Relaxed structures from a DFT study of the reaction SiH4(g) + H* → SiH3* + H2(g) (exchange with a surface group; the molecule's H atom bonds to the surface group's H atom, and the rest of the molecule stays on the surface) at a surface N atom on H-covered AlN(000-1)

They can include metastable forms and reference structures, such as a clean host or a free molecule. Learned potentials proposed many of the starting structures, and made any amorphous part.

A slab (Al48H31N51Si), relaxed in r2SCAN+rVV10 with the first 45 atoms held:
131
Lattice="10.7519 0 0 -5.3759 9.3114 0 0 0 27.5" pbc="T T F"
H 0.842 0.057 6
H 2.317 0.795 6
H 7.594 2.252 6
H 6.218 3.161 6
H 7.692 3.899 6
H 2.218 5.356 6
H 0.842 6.265 6
H 2.317 7.003 6
H -3.158 8.459 6
N 1.792 0 6.337
N 7.168 3.104 6.337
N 1.792 6.208 6.337
H 7.168 0 6.707
H -0.896 1.552 6.707
H 4.48 1.552 6.707
H 1.792 3.104 6.707
H -0.896 4.656 6.707
H 4.48 4.656 6.707
H -3.584 6.208 6.707
H -0.896 7.76 6.707
H 4.48 7.76 6.707
Al 1.792 0 8.287
Al 7.168 0 8.287
Al -0.896 1.552 8.287
Al 4.48 1.552 8.287
Al 1.792 3.104 8.287
Al 7.168 3.104 8.287
Al -0.896 4.656 8.287
Al 4.48 4.656 8.287
Al -3.584 6.208 8.287
Al 1.792 6.208 8.287
Al -0.896 7.76 8.287
Al 4.48 7.76 8.287
N 3.584 0 8.875
N 8.96 0 8.875
N 0.896 1.552 8.875
N 6.272 1.552 8.875
N -1.792 3.104 8.875
N 3.584 3.104 8.875
N 0.896 4.656 8.875
N 6.272 4.656 8.875
N -1.792 6.208 8.875
N 3.584 6.208 8.875
N -4.48 7.76 8.875
N 0.896 7.76 8.875
Al 8.96 0 10.749
Al 3.584 3.104 10.749
Al -1.792 6.208 10.749
Al 3.579 0 10.762
Al 0.899 1.547 10.762
Al 6.275 1.557 10.764
Al 8.954 3.104 10.764
Al 0.899 4.661 10.764
Al 6.275 4.651 10.764
Al 3.578 6.207 10.764
Al -4.477 7.764 10.762
Al 0.899 7.755 10.763
N 1.792 0 11.391
N 7.168 0 11.371
N -0.896 1.551 11.371
N 4.48 1.552 11.371
N 1.792 3.104 11.371
N 7.168 3.104 11.394
N -0.896 4.656 11.371
N 4.48 4.655 11.371
N -3.584 6.208 11.371
N 1.792 6.208 11.394
N -0.896 7.759 11.371
N 4.48 7.76 11.371
Al 7.157 0 13.247
Al 4.485 1.544 13.247
Al -0.891 1.56 13.247
Al 1.782 3.104 13.247
Al -0.891 4.647 13.247
Al 4.485 4.665 13.247
Al 7.158 6.207 13.247
Al -0.891 7.768 13.247
Al 4.485 7.751 13.247
Al 1.792 0 13.285
Al 7.168 3.104 13.293
Al 1.792 6.208 13.292
N 3.597 0 13.876
N 8.96 0 13.877
N 6.263 1.538 13.876
N 0.889 1.563 13.876
N -1.775 3.104 13.876
N 3.584 3.104 13.877
N 0.888 4.641 13.876
N 6.264 4.67 13.876
N -1.792 6.207 13.877
N 3.6 6.208 13.876
N 6.265 7.748 13.876
N 0.887 7.774 13.875
Al 8.958 0 15.735
Al 3.585 3.105 15.736
Al -1.791 6.206 15.735
Al 3.522 0 15.764
Al 0.927 1.498 15.764
Al 6.305 1.609 15.768
Al 8.894 3.104 15.768
Al 6.305 4.598 15.768
Al 0.929 4.713 15.768
Al 3.518 6.208 15.768
Al 0.929 7.702 15.768
Al -4.449 7.813 15.764
N 1.792 0 16.32
N 7.166 0 16.336
N -0.895 1.552 16.335
N 4.479 1.551 16.335
N 1.792 3.103 16.335
N 7.168 3.104 16.308
N -0.895 4.654 16.336
N 4.481 4.657 16.336
N -3.584 6.209 16.335
N 1.792 6.208 16.308
N -0.897 7.76 16.336
N 4.481 7.76 16.335
H 7.18 0 17.359
H 9.85 1.544 17.357
H 4.476 1.561 17.358
H 1.802 3.105 17.357
H 4.474 4.646 17.358
H -0.902 4.666 17.359
H -3.574 6.207 17.358
H -0.9 7.75 17.358
H 4.474 7.768 17.358
H 3.222 0.006 18.818
H 1.073 1.24 18.813
H -4.298 8.073 18.817
Si 1.79 0.003 19.198
H 1.788 0.006 20.696

A slab (Al48H31N51Si), relaxed in r2SCAN+rVV10 with the first 45 atoms held:
131
Lattice="10.7519 0 0 -5.3759 9.3114 0 0 0 27.5" pbc="T T F"
H 0.842 0.057 6
H 2.317 0.795 6
H 7.594 2.252 6
H 6.218 3.161 6
H 7.692 3.899 6
H 2.218 5.356 6
H 0.842 6.265 6
H 2.317 7.003 6
H -3.158 8.459 6
N 1.792 0 6.337
N 7.168 3.104 6.337
N 1.792 6.208 6.337
H 7.168 0 6.707
H -0.896 1.552 6.707
H 4.48 1.552 6.707
H 1.792 3.104 6.707
H -0.896 4.656 6.707
H 4.48 4.656 6.707
H -3.584 6.208 6.707
H -0.896 7.76 6.707
H 4.48 7.76 6.707
Al 1.792 0 8.287
Al 7.168 0 8.287
Al -0.896 1.552 8.287
Al 4.48 1.552 8.287
Al 1.792 3.104 8.287
Al 7.168 3.104 8.287
Al -0.896 4.656 8.287
Al 4.48 4.656 8.287
Al -3.584 6.208 8.287
Al 1.792 6.208 8.287
Al -0.896 7.76 8.287
Al 4.48 7.76 8.287
N 3.584 0 8.875
N 8.96 0 8.875
N 0.896 1.552 8.875
N 6.272 1.552 8.875
N -1.792 3.104 8.875
N 3.584 3.104 8.875
N 0.896 4.656 8.875
N 6.272 4.656 8.875
N -1.792 6.208 8.875
N 3.584 6.208 8.875
N -4.48 7.76 8.875
N 0.896 7.76 8.875
Al 3.584 3.103 10.748
Al 8.958 -0.001 10.751
Al 0.899 1.546 10.764
Al 6.276 1.556 10.767
Al 8.954 3.103 10.764
Al 0.898 4.659 10.759
Al 6.276 4.65 10.764
Al -1.79 6.209 10.751
Al 3.58 6.208 10.759
Al -4.477 7.765 10.764
Al 0.897 7.758 10.76
Al -1.797 9.31 10.767
N 1.791 -0.001 11.394
N 4.479 1.553 11.366
N 9.855 1.551 11.367
N 1.791 3.107 11.369
N 7.169 3.104 11.394
N -0.893 4.656 11.37
N 4.478 4.658 11.369
N -3.583 6.208 11.367
N 1.791 6.21 11.385
N -0.891 7.758 11.381
N 4.478 7.757 11.37
N 1.79 9.306 11.381
Al 4.486 1.541 13.243
Al -0.889 1.562 13.243
Al 1.787 3.102 13.244
Al -0.895 4.65 13.245
Al 4.484 4.659 13.244
Al 7.155 6.207 13.244
Al 4.484 7.756 13.245
Al 1.791 -0.001 13.296
Al 7.169 3.104 13.296
Al 1.786 6.219 13.266
Al -0.885 7.765 13.264
Al 1.782 9.305 13.264
N 3.601 0 13.869
N 8.966 0.001 13.871
N 6.263 1.537 13.869
N 0.888 1.571 13.871
N -1.77 3.106 13.873
N 3.585 3.101 13.868
N 0.898 4.659 13.877
N 6.259 4.672 13.871
N -1.796 6.203 13.872
N 3.58 6.208 13.877
N 6.259 7.741 13.872
N 0.898 7.756 13.926
Al 8.97 0.011 15.731
Al 3.589 3.094 15.729
Al 0.914 4.659 15.742
Al -1.807 6.204 15.732
Al 3.572 6.194 15.742
Al 3.51 0.002 15.762
Al 0.929 1.493 15.769
Al 6.307 1.617 15.763
Al 8.898 3.104 15.769
Al 6.306 4.597 15.769
Al -4.449 7.813 15.768
Al 0.9 7.753 15.847
N 7.19 0.028 16.316
N 4.484 1.545 16.328
N -0.889 1.558 16.334
N 1.796 3.096 16.316
N 7.173 3.108 16.291
N 4.485 4.648 16.316
N -0.886 4.661 16.33
N 7.159 6.204 16.334
N -0.931 7.754 16.316
N 4.471 7.754 16.33
N -3.591 9.309 16.291
N 1.808 6.18 16.387
H 7.181 0.009 17.339
H 1.84 3.159 17.338
H 4.408 4.641 17.338
H -0.912 7.753 17.339
H 9.855 1.543 17.356
H 4.477 1.558 17.351
H -0.881 4.678 17.354
H -3.578 6.204 17.356
H 4.454 7.758 17.353
H 0.967 7.637 18.079
Si 1.769 6.249 18.227
H 2.554 4.885 18.338
H 0.583 5.68 18.98
H 2.857 6.99 18.978

A slab (Al48H31N51Si), relaxed in r2SCAN+rVV10 with the first 45 atoms held:
131
Lattice="10.7519 0 0 -5.3759 9.3114 0 0 0 27.5" pbc="T T F"
H 0.842 0.057 6
H 2.317 0.795 6
H 7.594 2.252 6
H 6.218 3.161 6
H 7.692 3.899 6
H 2.218 5.356 6
H 0.842 6.265 6
H 2.317 7.003 6
H -3.158 8.459 6
N 1.792 0 6.337
N 7.168 3.104 6.337
N 1.792 6.208 6.337
H 7.168 0 6.707
H -0.896 1.552 6.707
H 4.48 1.552 6.707
H 1.792 3.104 6.707
H -0.896 4.656 6.707
H 4.48 4.656 6.707
H -3.584 6.208 6.707
H -0.896 7.76 6.707
H 4.48 7.76 6.707
Al 1.792 0 8.287
Al 7.168 0 8.287
Al -0.896 1.552 8.287
Al 4.48 1.552 8.287
Al 1.792 3.104 8.287
Al 7.168 3.104 8.287
Al -0.896 4.656 8.287
Al 4.48 4.656 8.287
Al -3.584 6.208 8.287
Al 1.792 6.208 8.287
Al -0.896 7.76 8.287
Al 4.48 7.76 8.287
N 3.584 0 8.875
N 8.96 0 8.875
N 0.896 1.552 8.875
N 6.272 1.552 8.875
N -1.792 3.104 8.875
N 3.584 3.104 8.875
N 0.896 4.656 8.875
N 6.272 4.656 8.875
N -1.792 6.208 8.875
N 3.584 6.208 8.875
N -4.48 7.76 8.875
N 0.896 7.76 8.875
Al 8.96 0 10.748
Al 3.584 3.104 10.749
Al -1.792 6.208 10.749
Al 3.578 0 10.763
Al 0.899 1.547 10.763
Al 6.275 1.557 10.763
Al 8.954 3.104 10.763
Al 0.899 4.661 10.763
Al 6.275 4.651 10.763
Al 3.578 6.208 10.763
Al -4.477 7.764 10.763
Al 0.899 7.755 10.763
N 1.792 0 11.393
N 7.168 0 11.369
N -0.896 1.552 11.37
N 4.48 1.552 11.37
N 1.792 3.104 11.37
N 7.168 3.104 11.393
N -0.896 4.656 11.37
N 4.48 4.656 11.37
N -3.584 6.208 11.369
N 1.792 6.208 11.393
N -0.896 7.759 11.37
N 4.48 7.76 11.37
Al 7.158 0 13.246
Al 4.485 1.543 13.246
Al -0.891 1.561 13.246
Al 1.781 3.104 13.246
Al -0.891 4.647 13.246
Al 4.485 4.665 13.246
Al 7.158 6.207 13.246
Al -0.891 7.768 13.246
Al 4.485 7.751 13.245
Al 1.792 0 13.29
Al 7.168 3.104 13.29
Al 1.792 6.208 13.29
N 3.599 0 13.873
N 8.96 0 13.875
N 6.264 1.539 13.874
N 0.888 1.565 13.874
N -1.776 3.104 13.874
N 3.584 3.104 13.874
N 0.888 4.642 13.874
N 6.264 4.669 13.874
N -1.792 6.208 13.875
N 3.6 6.208 13.874
N 6.264 7.746 13.874
N 0.888 7.774 13.875
Al 8.96 0 15.732
Al 3.584 3.104 15.732
Al -1.792 6.208 15.732
Al 3.517 0 15.765
Al 0.929 1.494 15.766
Al 6.306 1.61 15.765
Al 8.893 3.104 15.766
Al 6.305 4.598 15.766
Al 0.93 4.714 15.765
Al 3.517 6.208 15.766
Al 0.929 7.702 15.766
Al -4.447 7.817 15.766
N 1.792 0 16.311
N 7.167 0.001 16.333
N -0.896 1.552 16.334
N 4.481 1.551 16.33
N 1.791 3.103 16.332
N 7.168 3.104 16.31
N -0.895 4.655 16.334
N 4.48 4.657 16.331
N -3.585 6.208 16.334
N 1.792 6.208 16.31
N -0.896 7.76 16.334
N 4.48 7.76 16.333
H 7.182 0.001 17.355
H 9.85 1.539 17.356
H 4.478 1.558 17.352
H 1.799 3.107 17.354
H 4.474 4.644 17.353
H -0.902 4.668 17.356
H -3.57 6.207 17.356
H -0.904 7.748 17.356
H 4.473 7.773 17.355
H 4.854 3.265 19.284
H 2.531 3.892 19.518
H 3.168 1.56 19.588
Si 3.575 2.936 19.962
H 3.749 3.033 21.429

A slab (Al48H29N51Si), relaxed in r2SCAN+rVV10 with the first 45 atoms held:
129
Lattice="10.7519 0 0 -5.3759 9.3114 0 0 0 27.5" pbc="T T F"
H 0.842 0.057 6
H 2.317 0.795 6
H 7.594 2.252 6
H 6.218 3.161 6
H 7.692 3.899 6
H 2.218 5.356 6
H 0.842 6.265 6
H 2.317 7.003 6
H -3.158 8.459 6
N 1.792 0 6.337
N 7.168 3.104 6.337
N 1.792 6.208 6.337
H 7.168 0 6.707
H -0.896 1.552 6.707
H 4.48 1.552 6.707
H 1.792 3.104 6.707
H -0.896 4.656 6.707
H 4.48 4.656 6.707
H -3.584 6.208 6.707
H -0.896 7.76 6.707
H 4.48 7.76 6.707
Al 1.792 0 8.287
Al 7.168 0 8.287
Al -0.896 1.552 8.287
Al 4.48 1.552 8.287
Al 1.792 3.104 8.287
Al 7.168 3.104 8.287
Al -0.896 4.656 8.287
Al 4.48 4.656 8.287
Al -3.584 6.208 8.287
Al 1.792 6.208 8.287
Al -0.896 7.76 8.287
Al 4.48 7.76 8.287
N 3.584 0 8.875
N 8.96 0 8.875
N 0.896 1.552 8.875
N 6.272 1.552 8.875
N -1.792 3.104 8.875
N 3.584 3.104 8.875
N 0.896 4.656 8.875
N 6.272 4.656 8.875
N -1.792 6.208 8.875
N 3.584 6.208 8.875
N -4.48 7.76 8.875
N 0.896 7.76 8.875
Al 8.961 0.001 10.748
Al -1.791 6.207 10.747
Al 3.577 0.001 10.765
Al 0.902 1.55 10.773
Al 6.273 1.557 10.763
Al 3.579 3.104 10.757
Al 8.954 3.102 10.764
Al 0.899 4.652 10.763
Al 6.275 4.651 10.763
Al 3.583 6.208 10.754
Al -4.475 7.766 10.764
Al 0.897 7.758 10.754
N 9.853 1.55 11.369
N 4.481 1.55 11.367
N 1.791 3.108 11.392
N 7.167 3.104 11.393
N -0.896 4.657 11.369
N 4.479 4.662 11.37
N -3.582 6.208 11.367
N 1.794 6.211 11.374
N -0.891 7.758 11.371
N 4.477 7.758 11.371
N -3.582 9.309 11.395
N 1.791 9.308 11.372
Al 7.166 0.005 13.245
Al 4.486 1.547 13.246
Al -0.88 1.561 13.249
Al 4.485 4.648 13.246
Al -0.894 4.654 13.243
Al 1.786 6.204 13.244
Al 7.154 6.207 13.242
Al -0.899 7.767 13.243
Al 4.482 7.757 13.243
Al 1.786 0.005 13.301
Al 1.79 3.098 13.296
Al 7.171 3.103 13.291
N 6.27 1.532 13.872
N 0.881 1.553 13.873
N -1.772 3.107 13.87
N 3.609 3.102 13.867
N 0.885 4.685 13.872
N 6.264 4.672 13.871
N -1.797 6.212 13.875
N 3.573 6.207 13.886
N 6.254 7.738 13.87
N 0.9 7.756 13.887
N -1.77 9.308 13.872
N 3.583 9.309 13.878
Al 8.978 0.021 15.735
Al -1.805 6.204 15.731
Al 3.591 6.193 15.74
Al 0.893 7.764 15.739
Al 3.508 0.014 15.764
Al 0.974 1.557 15.819
Al 6.296 1.62 15.763
Al 3.518 3.09 15.761
Al 8.9 3.098 15.763
Al 0.918 4.574 15.752
Al 6.306 4.59 15.761
Al -4.443 7.824 15.757
N 4.488 1.544 16.329
N -0.892 1.558 16.34
N 1.8 3.117 16.298
N 7.174 3.103 16.302
N -0.898 4.665 16.324
N 4.484 4.652 16.329
N 7.158 6.207 16.33
N -0.893 7.753 16.34
N 4.469 7.755 16.338
N -3.587 9.304 16.297
N 1.799 9.308 16.331
N 1.789 6.209 16.416
H -0.901 4.63 17.346
H 4.482 4.619 17.35
H 7.175 0.027 17.352
H -0.888 1.569 17.362
H 4.447 1.568 17.35
H -3.582 6.208 17.353
H -0.93 7.775 17.361
H 4.507 7.776 17.36
Si 1.776 6.173 18.153
H 0.842 5.167 18.718
H 3.128 5.911 18.722
H 1.353 7.498 18.702
